Relaxed structures from a DFT study of the aqueous cleavage of the Si-Si bond of Si(OH)-Si under the dimer of a nine-atom cage cut from Si(100) and capped with H (a cluster model of silicon) by OH⁻; 3 further explicit waters

They can include metastable forms and fragments. Learned potentials proposed many of the starting structures.

The reactants' complex (21 H, 5 O and 9 Si atoms, charge -1, singlet), relaxed in B3LYP-D4 in a continuum of water:
35
pbc="F F F"
O -0.267 1.704 1.12
Si -0.056 0.243 0.456
Si -1.923 -0.623 -0.718
Si -0.936 -2.124 -2.232
Si 0.722 -0.725 -3.132
Si 1.704 0.111 -1.166
Si 3.125 -1.622 -0.454
Si 1.581 -3.061 0.575
Si 0.09 -3.877 -1.049
Si 0.477 -1.512 1.956
O -0.273 3.685 -0.628
O -3.042 3.905 -0.184
O -2.712 2.171 2.006
O 1.238 2.337 3.221
H -0.219 2.95 0.056
H -2.93 -1.278 0.166
H -2.633 0.438 -1.491
H -1.874 -2.678 -3.25
H 0.078 0.356 -3.931
H 1.689 -1.431 -4.018
H 2.427 1.397 -1.381
H 3.888 -2.253 -1.566
H 4.109 -1.145 0.56
H 2.209 -4.197 1.309
H 0.823 -4.762 -1.999
H -0.955 -4.71 -0.389
H 1.421 -1.064 3.023
H -0.714 -2.095 2.637
H 0.258 4.41 -0.266
H -2.088 3.928 -0.422
H -3.05 3.328 0.613
H -2.638 2.626 2.857
H -1.765 1.987 1.723
H 1.557 1.492 3.57
H 0.68 2.086 2.428

The products' complex (21 H, 5 O and 9 Si atoms, charge -1, singlet), relaxed in B3LYP-D4 in a continuum of water:
35
pbc="F F F"
O 1.199 -1.097 2.646
Si 0.506 -0.325 1.328
Si 1.964 -0.789 -0.514
Si 0.765 -2.22 -1.95
Si -0.68 -3.359 -0.486
Si -1.438 -1.614 0.892
Si -2.966 -0.396 -0.4
Si -1.965 0.536 -2.31
Si -0.594 -1.01 -3.431
Si -0.743 2.488 -1.847
O 0.25 1.237 1.547
O 2.431 2.527 2.182
O -1.956 2.237 2.557
O 3.574 0.233 3.138
H 2.085 -0.73 2.89
H 2.463 0.403 -1.256
H 3.171 -1.539 -0.05
H 1.632 -3.143 -2.741
H 0.071 -4.374 0.306
H -1.774 -4.07 -1.206
H -2.127 -2.124 2.116
H -3.585 0.707 0.391
H -4.079 -1.28 -0.853
H -3.059 0.946 -3.241
H -1.459 -1.96 -4.189
H 0.24 -0.282 -4.43
H -1.385 3.289 -0.771
H -0.703 3.32 -3.081
H 0.653 2.188 -1.453
H 1.552 2.083 1.938
H 2.216 3.151 2.891
H -2.654 2.055 1.912
H -1.124 1.833 2.156
H 3.254 1.114 2.811
H 4.263 -0.032 2.511

An intermediate (21 H, 5 O and 9 Si atoms, charge -1, singlet), relaxed in B3LYP-D4 in a continuum of water:
35
pbc="F F F"
O -1.976 0.281 1.426
Si -0.567 -0.031 0.539
Si -2.048 -1.335 -1.021
Si -1.049 -1.432 -3.149
Si -0.586 0.857 -3.353
Si 0.333 1.31 -1.24
Si 2.53 0.483 -1.403
Si 2.201 -1.829 -1.174
Si 0.988 -2.586 -3.034
Si 0.851 -1.927 0.759
O 0.139 0.223 4.374
O 0.384 0.959 1.786
O -2.101 1.863 3.895
O -0.44 3.478 2.294
H -1.904 0.821 2.24
H -3.363 -0.656 -1.296
H -2.456 -2.722 -0.609
H -1.864 -1.957 -4.288
H 0.338 1.226 -4.465
H -1.857 1.607 -3.581
H 0.369 2.775 -0.942
H 3.352 0.971 -0.254
H 3.256 0.86 -2.651
H 3.477 -2.594 -1.047
H 0.74 -4.053 -2.901
H 1.791 -2.402 -4.279
H 0.123 -3.23 0.803
H 1.768 -1.928 1.943
H 0.284 0.424 3.411
H 1.336 0.99 1.608
H -0.082 -0.72 4.403
H -1.614 2.575 3.424
H -1.386 1.292 4.253
H -0.096 2.582 2.028
H -0.871 3.825 1.499

An intermediate (21 H, 5 O and 9 Si atoms, charge -1, singlet), relaxed in B3LYP-D4 in a continuum of water:
35
pbc="F F F"
O 2.231 0.091 -0.44
Si 0.919 -0.667 -1.14
Si -0.007 0.622 -2.904
Si -2.243 0.993 -2.274
Si -2.736 -0.906 -0.98
Si -0.843 -1.031 0.404
Si -1.014 0.728 1.953
Si -0.877 2.833 0.912
Si -2.434 2.847 -0.848
Si 1.353 3.16 0.164
O 1.762 -4.19 -0.162
O 1.878 -3.21 2.376
O 2.835 -0.666 2.134
O 1.442 -2.092 -1.783
H 2.097 1.091 -0.315
H 0.021 -0.183 -4.161
H 0.728 1.889 -3.163
H -3.14 1.141 -3.458
H -2.866 -2.122 -1.834
H -4.008 -0.752 -0.22
H -0.743 -2.348 1.097
H 0.098 0.591 2.944
H -2.279 0.539 2.725
H -1.453 3.8 1.909
H -2.273 4.091 -1.658
H -3.839 2.863 -0.339
H 1.114 4.425 -0.647
H 1.852 3.824 1.441
H 1.791 -3.855 0.773
H 0.96 -3.124 2.675
H 2.207 -2.276 2.305
H 2.647 -0.382 1.206
H 2.287 -0.082 2.682
H 1.553 -2.878 -1.176
H 0.981 -4.764 -0.198
